Relaxed surfaces of RbAu (Pm-3m)

Miller indices refer to the conventional cell with roughly a = 4.1 Å. A slab's termination, or an adsorbate's site, needn't be the most stable one. Unless it was free, the lattice is the bulk crystal's, which may come from another functional.

A (110) slab (5 Au and 5 Rb atoms), relaxed in r2SCAN:
10
Lattice="4.0959 0 0 0 5.7925 0 0 0 27.485" pbc="T T F"
Rb 0 0 7.933
Au 2.048 2.896 8.054
Au 2.048 0 10.799
Rb 0 2.896 10.865
Rb 0 0 13.742
Au 2.048 2.896 13.742
Rb 0 2.896 16.62
Au 2.048 0 16.686
Au 2.048 2.896 19.43
Rb 0 0 19.552

A (321) slab (14 Au and 14 Rb atoms), relaxed in r2SCAN:
28
Lattice="7.0943 0 0 2.3648 8.8482 0 0 0 30.1308" pbc="T T F"
Rb 3.201 8.79 7.637
Au 6.796 8.671 8.305
Rb 7.198 5.462 9.051
Au 3.606 5.834 9.174
Rb 4.322 2.624 10.066
Au 0.693 2.139 10.181
Au 8.519 8.47 10.693
Rb 4.916 8.175 11.319
Au 5.824 4.933 12.345
Rb 2.275 5.167 12.309
Rb 7.06 1.828 13.443
Au 3.531 2.016 13.434
Rb 7.112 7.595 14.435
Au 3.574 7.549 14.592
Au 8.25 4.46 15.539
Rb 4.712 4.413 15.696
Au 5.928 1.144 16.696
Rb 2.399 1.332 16.687
Rb 2.455 6.841 17.822
Au 6 7.075 17.785
Rb 6.908 3.833 18.812
Au 3.305 3.539 19.438
Au 1.672 1.021 19.95
Rb 5.137 0.536 20.065
Au 8.218 6.174 20.957
Rb 4.626 6.546 21.08
Au 5.028 3.338 21.826
Rb 1.528 3.219 22.493

A (221) slab (22 Au and 22 Rb atoms), relaxed in r2SCAN:
44
Lattice="9.1587 0 0 -3.6635 10.9905 0 0 0 30.9183" pbc="T T F"
Au 0.981 0.284 8.131
Rb 1.736 3.469 8.601
Rb -0.112 9.263 8.597
Au 2.486 6.899 9.34
Au 4.521 1.532 9.469
Rb 3.735 10.407 9.803
Rb 5.469 4.887 9.956
Au -0.925 2.853 10.74
Au -2.682 8.174 10.713
Rb 1.815 0.604 11.447
Rb 0.009 6.114 11.556
Au 0.969 9.488 11.943
Au 2.769 3.972 11.966
Rb 5.495 1.825 12.721
Rb 3.656 7.332 12.679
Au 6.368 5.183 13.408
Au 4.544 10.663 13.364
Rb 0.014 3.049 14.106
Rb -1.813 8.562 14.103
Au 2.763 0.918 14.849
Au 0.942 6.421 14.85
Rb 3.663 4.274 15.459
Rb 1.832 9.769 15.459
Au 6.385 2.127 16.068
Au 4.564 7.63 16.07
Rb 7.313 5.5 16.812
Rb 5.477 10.977 16.815
Au 0.959 3.365 17.51
Au -0.881 8.876 17.554
Rb 3.671 1.216 18.24
Rb 1.832 6.723 18.197
Au 4.558 4.576 18.952
Au 2.694 10.051 18.975
Rb 7.318 2.435 19.362
Rb 5.512 7.944 19.471
Au 0.851 0.374 20.205
Au -0.906 5.695 20.179
Rb 1.858 3.661 20.963
Rb -0.072 9.132 21.115
Au 2.806 7.016 21.449
Au 4.841 1.649 21.578
Rb 5.591 5.079 22.317
Rb 3.776 10.276 22.321
Au 6.346 8.265 22.788
